Relaxed structures from a DFT study of O3 adsorbed on a free monolayer of h-BN

They can include metastable forms and reference structures, such as a clean host or a free molecule. Learned potentials proposed many of the starting structures, and made any amorphous part.

A slab (B25N25O3), relaxed in r2SCAN+rVV10 with the first atom held:
53
Lattice="12.5026 0 0 -6.2513 10.8276 0 0 0 17" pbc="T T F"
B 0 1.444 5.028
N 1.25 0.722 5.028
N 3.75 0.722 5.032
N 6.251 0.722 5.029
N 8.752 0.723 5.024
N 11.252 0.722 5.024
B 2.5 1.444 5.031
B 5.001 1.444 5.03
B 7.502 1.444 5.027
B 10.002 1.444 5.026
N 0 2.888 5.03
N 2.501 2.888 5.029
N 5.001 2.887 5.025
N 7.502 2.888 5.024
N 10.002 2.888 5.028
B -1.25 3.61 5.03
B 1.25 3.609 5.029
B 3.751 3.609 5.025
B 6.252 3.609 5.019
B 8.752 3.61 5.026
N -1.25 5.053 5.031
N 1.251 5.054 5.027
N 3.751 5.053 5.018
N 6.253 5.052 5.004
N 8.752 5.053 5.025
B -2.501 5.775 5.03
B 0 5.775 5.03
B 2.5 5.775 5.02
B 5.003 5.772 5.01
B 7.502 5.775 5.018
N -2.501 7.219 5.03
N 0 7.219 5.03
N 2.501 7.219 5.018
N 5.001 7.218 5.007
N 7.501 7.219 5.017
B -3.751 7.94 5.026
B -1.251 7.941 5.032
B 1.25 7.942 5.025
B 3.749 7.944 5.01
B 6.253 7.942 5.019
N -3.751 9.384 5.029
N -1.251 9.384 5.032
N 1.25 9.385 5.025
N 3.75 9.386 5.004
N 6.251 9.384 5.017
B -5.002 10.106 5.026
B -2.501 10.106 5.032
B 0 10.106 5.03
B 2.5 10.107 5.019
B 5.001 10.106 5.017
O 5.471 6.238 7.788
O 4.381 8.101 7.788
O 4.415 6.871 8.074

A slab (B25N25O3), relaxed in r2SCAN+rVV10 with the first atom held:
53
Lattice="12.5026 0 0 -6.2513 10.8276 0 0 0 17" pbc="T T F"
B 0 1.444 5.028
N 1.249 0.724 5.027
N 11.251 0.723 5.031
B 2.499 1.447 5.039
B 10.001 1.445 5.043
N -0.002 2.891 5.013
N 2.5 2.89 5.033
N 10.002 2.89 5.037
B -1.252 3.612 5.021
B 1.252 3.612 5.035
N -1.251 5.055 5.041
N 1.25 5.057 5.041
B 0 5.778 5.05
B -5.002 10.109 5.047
N 3.749 0.725 5.054
N 6.25 0.725 5.068
N 8.751 0.725 5.059
B 5 1.446 5.062
B 7.5 1.446 5.064
N 5 2.89 5.061
N 7.501 2.89 5.062
B 3.749 3.612 5.053
B 6.25 3.612 5.065
B 8.75 3.612 5.052
N 3.75 5.056 5.061
N 6.251 5.055 5.067
N 8.751 5.055 5.057
B -2.502 5.778 5.054
B 2.5 5.778 5.058
B 5 5.777 5.067
B 7.5 5.778 5.064
N -2.501 7.221 5.062
N -0.001 7.221 5.063
N 2.5 7.221 5.066
N 5 7.221 5.068
N 7.501 7.221 5.065
B -3.752 7.943 5.062
B -1.251 7.943 5.065
B 1.249 7.943 5.067
B 3.75 7.943 5.067
B 6.25 7.943 5.064
N -3.752 9.387 5.057
N -1.251 9.387 5.067
N 1.249 9.387 5.07
N 3.75 9.387 5.062
N 6.25 9.386 5.053
B -2.502 10.109 5.06
B -0.001 10.108 5.069
B 2.5 10.108 5.065
B 5 10.108 5.051
O -0.439 1.915 7.819
O 0.639 3.787 7.811
O -0.417 3.15 8.085

A slab (B25N25O3), relaxed in r2SCAN+rVV10 with the first atom held:
53
Lattice="12.5026 0 0 -6.2513 10.8276 0 0 0 17" pbc="T T F"
B 0 1.444 5.028
N 1.25 0.722 5.027
N 3.751 0.722 5.011
N 6.252 0.722 4.995
N 8.752 0.724 4.987
N 11.252 0.723 5.02
B 2.501 1.444 5.02
B 5.001 1.444 5.005
B 7.501 1.444 4.997
B 10.002 1.445 5.008
N 0 2.888 5.024
N 2.5 2.888 5.019
N 5.001 2.888 5.008
N 7.501 2.888 5.004
N 10.002 2.888 5.011
B -1.251 3.61 5.015
B 1.25 3.609 5.019
B 3.751 3.609 5.013
B 6.251 3.609 5.008
B 8.751 3.61 5.008
N -1.251 5.053 5.007
N 1.25 5.053 5.008
N 3.75 5.053 5.01
N 6.251 5.053 5.009
N 8.751 5.053 5.008
B -2.501 5.775 5.006
B -0.001 5.774 5.001
B 2.5 5.774 5.006
B 5.001 5.775 5.008
B 7.501 5.775 5.009
N -2.501 7.219 5.003
N -0.002 7.217 4.983
N 2.5 7.219 4.998
N 5 7.219 5.007
N 7.501 7.219 5.011
B -3.751 7.941 5.009
B -1.251 7.941 4.995
B 1.248 7.938 4.989
B 3.751 7.941 5
B 6.251 7.941 5.011
N -3.751 9.384 5.011
N -1.25 9.384 4.994
N 1.25 9.384 4.986
N 3.75 9.385 5.001
N 6.251 9.385 5.017
B -5.001 10.106 5.019
B -2.5 10.106 5.007
B -0.002 10.107 4.997
B 2.502 10.109 4.992
B 5.001 10.107 5.014
O 0.767 8.419 7.773
O 1.88 10.269 7.769
O 1.831 9.04 8.058
